Relaxed surfaces of TiAl12 (P63/m)

Miller indices refer to the conventional cell with roughly a = 10.2 Å, c = 4.7 Å. A slab's termination, or an adsorbate's site, needn't be the most stable one. Unless it was free, the lattice is the bulk crystal's, which may come from another functional.

A (0001) slab with NH added as an adsorbate (Al96HNTi8), relaxed in RPBE with the first 52 atoms held:
106
Lattice="10.3246 0 0 0.0405 17.7665 0 0 0 21.8484" pbc="T T F"
Al 1.932 3.85 5.998
Al 7.572 5.298 5.997
Al 0.856 8.614 5.993
Al 7.115 12.733 5.998
Al 2.43 14.181 5.997
Al 6.038 17.497 5.993
Al 3.964 1.895 6.095
Al 6.7 2.46 6.091
Al 9.467 3.229 6.058
Al 4.843 4.535 6.095
Al 2.782 6.518 6.056
Al 8.439 8.013 6.056
Al 9.146 10.778 6.095
Al 1.558 11.343 6.091
Al 4.325 12.112 6.058
Al 10.025 13.418 6.095
Al 7.964 15.401 6.056
Al 3.297 16.896 6.056
Al 8.757 0.481 6.19
Al 1.204 1.099 6.197
Ti 10.335 5.919 6.186
Al 5.533 7.299 6.191
Al 3.615 9.365 6.19
Al 6.387 9.982 6.197
Ti 5.193 14.802 6.186
Al 0.391 16.182 6.191
Al 0.371 4.296 8.424
Al 8.744 6.421 8.423
Al 1.25 7.038 8.423
Al 5.554 13.179 8.424
Al 3.602 15.305 8.423
Al 6.432 15.921 8.423
Al 4.311 0.335 8.492
Al 7.067 0.854 8.495
Al 9.92 1.596 8.522
Al 2.384 2.371 8.499
Al 7.884 3.537 8.493
Al 3.316 5.006 8.494
Al 6.057 5.658 8.498
Al 3.984 7.731 8.525
Al 6.788 8.432 8.524
Al 9.494 9.218 8.492
Al 1.925 9.737 8.495
Al 4.778 10.479 8.522
Al 7.567 11.255 8.499
Al 2.742 12.42 8.493
Al 8.498 13.89 8.494
Al 0.914 14.542 8.498
Al 9.166 16.614 8.525
Al 1.646 17.315 8.524
Ti 5.173 2.962 8.605
Ti 0.031 11.845 8.605
Ti 5.198 14.785 10.743
Al 8.721 0.456 10.829
Al 1.207 1.148 10.822
Al 7.613 5.318 10.821
Ti 0.023 5.91 10.799
Al 5.576 7.273 10.81
Al 8.427 8.036 10.833
Al 0.867 8.562 10.828
Al 3.568 9.347 10.819
Al 6.384 10.035 10.826
Al 7.981 15.397 10.845
Al 0.448 16.176 10.823
Al 3.309 16.899 10.845
Al 3.952 1.824 10.915
Al 6.767 2.455 10.927
Al 9.456 3.202 10.851
Al 1.876 3.866 10.913
Al 4.797 4.575 10.933
Al 2.796 6.501 10.914
Al 9.113 10.719 10.937
Al 1.608 11.36 10.937
Al 4.304 12.097 10.862
Al 7.052 12.751 10.867
Al 9.984 13.472 10.93
Al 2.48 14.226 10.866
Al 6.062 17.423 10.854
Al 3.985 7.803 13.136
Al 6.724 8.417 13.141
Al 10.012 1.618 13.186
Ti 5.169 2.948 13.165
Al 8.729 6.456 13.17
Al 4.814 10.477 13.179
Ti 10.328 11.859 13.163
Al 9.169 16.687 13.169
Al 1.621 17.272 13.16
Al 4.358 0.236 13.347
Al 7.087 0.869 13.302
Al 2.434 2.271 13.255
Al 0.316 4.35 13.282
Al 6.021 5.647 13.281
Al 1.142 7.061 13.255
Al 1.895 9.759 13.309
Al 7.557 11.252 13.316
Al 5.512 13.23 13.269
Al 0.889 14.541 13.296
Al 3.667 15.297 13.261
Al 6.405 15.868 13.263
Al 7.93 3.598 13.378
Al 9.487 9.167 13.389
Al 2.776 12.468 13.373
Al 8.417 13.926 13.362
Al 3.294 4.999 13.469
N 1.577 5.467 14.3
H 1.536 5.488 15.325

A (0001) slab with NH added as an adsorbate (Al96HNTi8), relaxed in RPBE with the first 52 atoms held:
106
Lattice="10.3246 0 0 0.0405 17.7665 0 0 0 21.8484" pbc="T T F"
Al 1.932 3.85 5.998
Al 7.572 5.298 5.997
Al 0.856 8.614 5.993
Al 7.115 12.733 5.998
Al 2.43 14.181 5.997
Al 6.038 17.497 5.993
Al 3.964 1.895 6.095
Al 6.7 2.46 6.091
Al 9.467 3.229 6.058
Al 4.843 4.535 6.095
Al 2.782 6.518 6.056
Al 8.439 8.013 6.056
Al 9.146 10.778 6.095
Al 1.558 11.343 6.091
Al 4.325 12.112 6.058
Al 10.025 13.418 6.095
Al 7.964 15.401 6.056
Al 3.297 16.896 6.056
Al 8.757 0.481 6.19
Al 1.204 1.099 6.197
Ti 10.335 5.919 6.186
Al 5.533 7.299 6.191
Al 3.615 9.365 6.19
Al 6.387 9.982 6.197
Ti 5.193 14.802 6.186
Al 0.391 16.182 6.191
Al 0.371 4.296 8.424
Al 8.744 6.421 8.423
Al 1.25 7.038 8.423
Al 5.554 13.179 8.424
Al 3.602 15.305 8.423
Al 6.432 15.921 8.423
Al 4.311 0.335 8.492
Al 7.067 0.854 8.495
Al 9.92 1.596 8.522
Al 2.384 2.371 8.499
Al 7.884 3.537 8.493
Al 3.316 5.006 8.494
Al 6.057 5.658 8.498
Al 3.984 7.731 8.525
Al 6.788 8.432 8.524
Al 9.494 9.218 8.492
Al 1.925 9.737 8.495
Al 4.778 10.479 8.522
Al 7.567 11.255 8.499
Al 2.742 12.42 8.493
Al 8.498 13.89 8.494
Al 0.914 14.542 8.498
Al 9.166 16.614 8.525
Al 1.646 17.315 8.524
Ti 5.173 2.962 8.605
Ti 0.031 11.845 8.605
Al 8.733 0.453 10.832
Al 1.222 1.143 10.829
Al 9.476 3.201 10.848
Al 7.628 5.325 10.846
Ti 0.013 5.907 10.774
Al 5.593 7.272 10.831
Al 3.563 9.366 10.8
Al 6.382 10.028 10.84
Ti 5.202 14.804 10.751
Al 0.448 16.166 10.834
Al 3.973 1.837 10.935
Al 6.741 2.441 10.934
Al 1.888 3.875 10.851
Al 2.806 6.51 10.861
Al 8.43 8.018 10.876
Al 0.859 8.549 10.854
Al 9.114 10.72 10.938
Al 1.612 11.362 10.934
Al 4.31 12.116 10.863
Al 7.058 12.754 10.871
Al 9.986 13.469 10.931
Al 2.481 14.23 10.869
Al 7.987 15.398 10.854
Al 3.309 16.91 10.856
Al 6.066 17.431 10.864
Al 4.806 4.535 10.962
Al 3.941 7.898 13.094
Al 9.997 1.576 13.189
Al 2.396 2.297 13.235
Al 6.737 8.436 13.197
Al 4.827 10.528 13.171
Ti 10.339 11.866 13.172
Al 9.173 16.666 13.189
Al 1.621 17.263 13.191
Al 7.097 0.862 13.313
Ti 5.193 2.955 13.289
Al 8.035 3.557 13.263
Al 0.421 4.358 13.274
Al 6.154 5.71 13.255
Al 8.848 6.41 13.294
Al 1.228 7.027 13.264
Al 1.9 9.799 13.292
Al 7.574 11.254 13.323
Al 5.523 13.247 13.264
Al 0.886 14.546 13.3
Al 3.673 15.3 13.274
Al 6.406 15.875 13.269
Al 4.355 0.244 13.375
Al 3.176 5.037 13.377
Al 9.502 9.159 13.374
Al 2.778 12.501 13.372
Al 8.424 13.924 13.374
N 4.85 4.78 14.326
H 4.895 4.82 15.35

A (0001) slab with NH added as an adsorbate (Al96HNTi8), relaxed in RPBE with the first 52 atoms held:
106
Lattice="10.3246 0 0 0.0405 17.7665 0 0 0 21.8484" pbc="T T F"
Al 1.932 3.85 5.998
Al 7.572 5.298 5.997
Al 0.856 8.614 5.993
Al 7.115 12.733 5.998
Al 2.43 14.181 5.997
Al 6.038 17.497 5.993
Al 3.964 1.895 6.095
Al 6.7 2.46 6.091
Al 9.467 3.229 6.058
Al 4.843 4.535 6.095
Al 2.782 6.518 6.056
Al 8.439 8.013 6.056
Al 9.146 10.778 6.095
Al 1.558 11.343 6.091
Al 4.325 12.112 6.058
Al 10.025 13.418 6.095
Al 7.964 15.401 6.056
Al 3.297 16.896 6.056
Al 8.757 0.481 6.19
Al 1.204 1.099 6.197
Ti 10.335 5.919 6.186
Al 5.533 7.299 6.191
Al 3.615 9.365 6.19
Al 6.387 9.982 6.197
Ti 5.193 14.802 6.186
Al 0.391 16.182 6.191
Al 0.371 4.296 8.424
Al 8.744 6.421 8.423
Al 1.25 7.038 8.423
Al 5.554 13.179 8.424
Al 3.602 15.305 8.423
Al 6.432 15.921 8.423
Al 4.311 0.335 8.492
Al 7.067 0.854 8.495
Al 9.92 1.596 8.522
Al 2.384 2.371 8.499
Al 7.884 3.537 8.493
Al 3.316 5.006 8.494
Al 6.057 5.658 8.498
Al 3.984 7.731 8.525
Al 6.788 8.432 8.524
Al 9.494 9.218 8.492
Al 1.925 9.737 8.495
Al 4.778 10.479 8.522
Al 7.567 11.255 8.499
Al 2.742 12.42 8.493
Al 8.498 13.89 8.494
Al 0.914 14.542 8.498
Al 9.166 16.614 8.525
Al 1.646 17.315 8.524
Ti 5.173 2.962 8.605
Ti 0.031 11.845 8.605
Ti 10.323 5.917 10.703
Ti 5.199 14.796 10.748
Al 8.715 0.476 10.84
Al 1.204 1.133 10.826
Al 1.868 3.863 10.84
Al 5.579 7.275 10.824
Al 8.427 8.011 10.845
Al 0.872 8.545 10.84
Al 3.577 9.326 10.835
Al 6.381 10.032 10.827
Al 0.438 16.165 10.817
Al 3.3 16.897 10.842
Al 3.957 1.841 10.944
Al 9.445 3.221 10.854
Al 2.796 6.507 10.851
Al 9.122 10.718 10.93
Al 1.618 11.347 10.928
Al 4.311 12.093 10.859
Al 7.055 12.75 10.863
Al 9.992 13.458 10.933
Al 2.476 14.223 10.863
Al 7.982 15.395 10.852
Al 6.052 17.433 10.851
Al 6.727 2.491 11.006
Al 4.805 4.541 11.005
Al 7.603 5.308 10.962
Al 9.917 1.572 13.195
Al 0.309 4.353 13.236
Al 8.822 6.443 13.226
Al 1.2 7.005 13.215
Al 3.983 7.706 13.192
Al 6.754 8.403 13.177
Al 4.82 10.431 13.176
Ti 0.029 11.839 13.17
Al 9.163 16.634 13.162
Al 1.583 17.26 13.155
Al 7.063 0.799 13.274
Al 2.332 2.312 13.272
Ti 5.104 2.905 13.339
Al 3.135 5 13.299
Al 9.527 9.158 13.341
Al 1.938 9.744 13.28
Al 7.577 11.227 13.297
Al 5.515 13.198 13.26
Al 0.894 14.515 13.3
Al 3.659 15.275 13.263
Al 6.395 15.836 13.254
Al 4.312 0.209 13.36
Al 7.95 3.564 13.427
Al 5.949 5.707 13.375
Al 2.79 12.451 13.373
Al 8.424 13.891 13.365
N 6.395 4.137 14.415
H 6.382 4.159 15.439

A (0001) slab with NH2 added as an adsorbate (Al96H2NTi8), relaxed in RPBE with the first 52 atoms held:
107
Lattice="10.3246 0 0 0.0405 17.7665 0 0 0 21.8484" pbc="T T F"
Al 1.932 3.85 5.998
Al 7.572 5.298 5.997
Al 0.856 8.614 5.993
Al 7.115 12.733 5.998
Al 2.43 14.181 5.997
Al 6.038 17.497 5.993
Al 3.964 1.895 6.095
Al 6.7 2.46 6.091
Al 9.467 3.229 6.058
Al 4.843 4.535 6.095
Al 2.782 6.518 6.056
Al 8.439 8.013 6.056
Al 9.146 10.778 6.095
Al 1.558 11.343 6.091
Al 4.325 12.112 6.058
Al 10.025 13.418 6.095
Al 7.964 15.401 6.056
Al 3.297 16.896 6.056
Al 8.757 0.481 6.19
Al 1.204 1.099 6.197
Ti 10.335 5.919 6.186
Al 5.533 7.299 6.191
Al 3.615 9.365 6.19
Al 6.387 9.982 6.197
Ti 5.193 14.802 6.186
Al 0.391 16.182 6.191
Al 0.371 4.296 8.424
Al 8.744 6.421 8.423
Al 1.25 7.038 8.423
Al 5.554 13.179 8.424
Al 3.602 15.305 8.423
Al 6.432 15.921 8.423
Al 4.311 0.335 8.492
Al 7.067 0.854 8.495
Al 9.92 1.596 8.522
Al 2.384 2.371 8.499
Al 7.884 3.537 8.493
Al 3.316 5.006 8.494
Al 6.057 5.658 8.498
Al 3.984 7.731 8.525
Al 6.788 8.432 8.524
Al 9.494 9.218 8.492
Al 1.925 9.737 8.495
Al 4.778 10.479 8.522
Al 7.567 11.255 8.499
Al 2.742 12.42 8.493
Al 8.498 13.89 8.494
Al 0.914 14.542 8.498
Al 9.166 16.614 8.525
Al 1.646 17.315 8.524
Ti 5.173 2.962 8.605
Ti 0.031 11.845 8.605
Ti 10.334 5.892 10.737
Al 8.711 0.453 10.827
Al 1.205 1.139 10.831
Al 2.798 6.503 10.844
Al 5.589 7.298 10.824
Al 0.872 8.534 10.818
Al 3.575 9.369 10.821
Al 6.405 10.04 10.84
Al 2.481 14.205 10.846
Ti 5.179 14.794 10.75
Al 0.43 16.17 10.803
Al 3.94 1.841 10.931
Al 6.759 2.46 10.929
Al 9.453 3.208 10.865
Al 1.876 3.861 10.866
Al 4.809 4.579 10.928
Al 7.62 5.345 10.866
Al 8.457 8.033 10.862
Al 4.31 12.107 10.876
Al 7.06 12.75 10.856
Al 7.969 15.387 10.862
Al 3.299 16.909 10.85
Al 6.054 17.426 10.858
Al 9.193 10.734 10.973
Al 1.608 11.424 11.024
Al 9.954 13.417 10.951
Al 0.832 14.656 13.127
Al 9.97 1.599 13.182
Ti 5.174 2.967 13.166
Al 1.22 6.972 13.229
Al 3.999 7.764 13.15
Al 6.752 8.434 13.169
Al 1.945 9.689 13.166
Al 4.772 10.482 13.192
Al 9.132 16.698 13.167
Al 1.614 17.332 13.165
Al 7.058 0.881 13.306
Al 2.403 2.367 13.312
Al 0.338 4.343 13.263
Al 6.039 5.661 13.287
Al 8.812 6.431 13.262
Al 7.582 11.251 13.288
Al 5.515 13.229 13.256
Al 3.647 15.277 13.257
Al 6.379 15.876 13.258
Al 4.332 0.265 13.358
Al 7.934 3.595 13.371
Al 3.25 5.026 13.361
Al 9.54 9.17 13.354
Ti 0.069 11.898 13.403
Al 8.408 13.927 13.371
Al 2.812 12.537 13.664
N 1.492 12.222 15.1
H 1.649 11.411 15.703
H 1.287 13.022 15.704

A (0001) slab with NH2 added as an adsorbate (Al96H2NTi8), relaxed in RPBE with the first 52 atoms held:
107
Lattice="10.3246 0 0 0.0405 17.7665 0 0 0 21.8484" pbc="T T F"
Al 1.932 3.85 5.998
Al 7.572 5.298 5.997
Al 0.856 8.614 5.993
Al 7.115 12.733 5.998
Al 2.43 14.181 5.997
Al 6.038 17.497 5.993
Al 3.964 1.895 6.095
Al 6.7 2.46 6.091
Al 9.467 3.229 6.058
Al 4.843 4.535 6.095
Al 2.782 6.518 6.056
Al 8.439 8.013 6.056
Al 9.146 10.778 6.095
Al 1.558 11.343 6.091
Al 4.325 12.112 6.058
Al 10.025 13.418 6.095
Al 7.964 15.401 6.056
Al 3.297 16.896 6.056
Al 8.757 0.481 6.19
Al 1.204 1.099 6.197
Ti 10.335 5.919 6.186
Al 5.533 7.299 6.191
Al 3.615 9.365 6.19
Al 6.387 9.982 6.197
Ti 5.193 14.802 6.186
Al 0.391 16.182 6.191
Al 0.371 4.296 8.424
Al 8.744 6.421 8.423
Al 1.25 7.038 8.423
Al 5.554 13.179 8.424
Al 3.602 15.305 8.423
Al 6.432 15.921 8.423
Al 4.311 0.335 8.492
Al 7.067 0.854 8.495
Al 9.92 1.596 8.522
Al 2.384 2.371 8.499
Al 7.884 3.537 8.493
Al 3.316 5.006 8.494
Al 6.057 5.658 8.498
Al 3.984 7.731 8.525
Al 6.788 8.432 8.524
Al 9.494 9.218 8.492
Al 1.925 9.737 8.495
Al 4.778 10.479 8.522
Al 7.567 11.255 8.499
Al 2.742 12.42 8.493
Al 8.498 13.89 8.494
Al 0.914 14.542 8.498
Al 9.166 16.614 8.525
Al 1.646 17.315 8.524
Ti 5.173 2.962 8.605
Ti 0.031 11.845 8.605
Ti 5.188 14.791 10.749
Al 8.713 0.434 10.843
Al 1.172 1.149 10.846
Al 2.853 6.51 10.806
Al 5.639 7.276 10.842
Al 0.884 8.563 10.8
Al 3.61 9.338 10.824
Al 6.401 10.031 10.835
Al 0.438 16.168 10.826
Al 3.275 16.896 10.843
Al 3.896 1.815 10.912
Al 6.729 2.407 10.874
Al 9.467 3.213 10.851
Al 1.888 3.861 10.861
Al 4.835 4.577 10.927
Al 7.657 5.35 10.897
Ti 0.028 5.901 10.868
Al 8.452 8.026 10.854
Al 9.129 10.723 10.934
Al 1.636 11.345 10.924
Al 4.321 12.1 10.858
Al 7.06 12.753 10.86
Al 9.993 13.466 10.932
Al 2.475 14.219 10.874
Al 7.979 15.387 10.851
Al 6.041 17.405 10.858
Ti 5.115 2.903 13.126
Al 1.394 7.068 13.102
Al 9.966 1.586 13.204
Al 7.824 3.377 13.161
Al 4.083 7.768 13.157
Al 6.809 8.362 13.207
Al 4.872 10.456 13.184
Ti 0.052 11.843 13.159
Al 9.145 16.66 13.179
Al 1.579 17.275 13.177
Al 6.987 0.769 13.303
Al 2.363 2.357 13.331
Al 6.086 5.593 13.308
Al 1.992 9.777 13.274
Al 7.601 11.228 13.307
Al 5.526 13.205 13.264
Al 0.895 14.534 13.309
Al 3.659 15.284 13.273
Al 6.384 15.828 13.262
Al 4.26 0.239 13.354
Al 0.383 4.358 13.35
Al 3.293 5.027 13.362
Al 8.854 6.434 13.376
Al 9.575 9.155 13.353
Al 2.813 12.479 13.373
Al 8.433 13.9 13.363
N 9.708 5.312 14.846
H 9.079 4.748 15.427
H 10.311 5.84 15.485
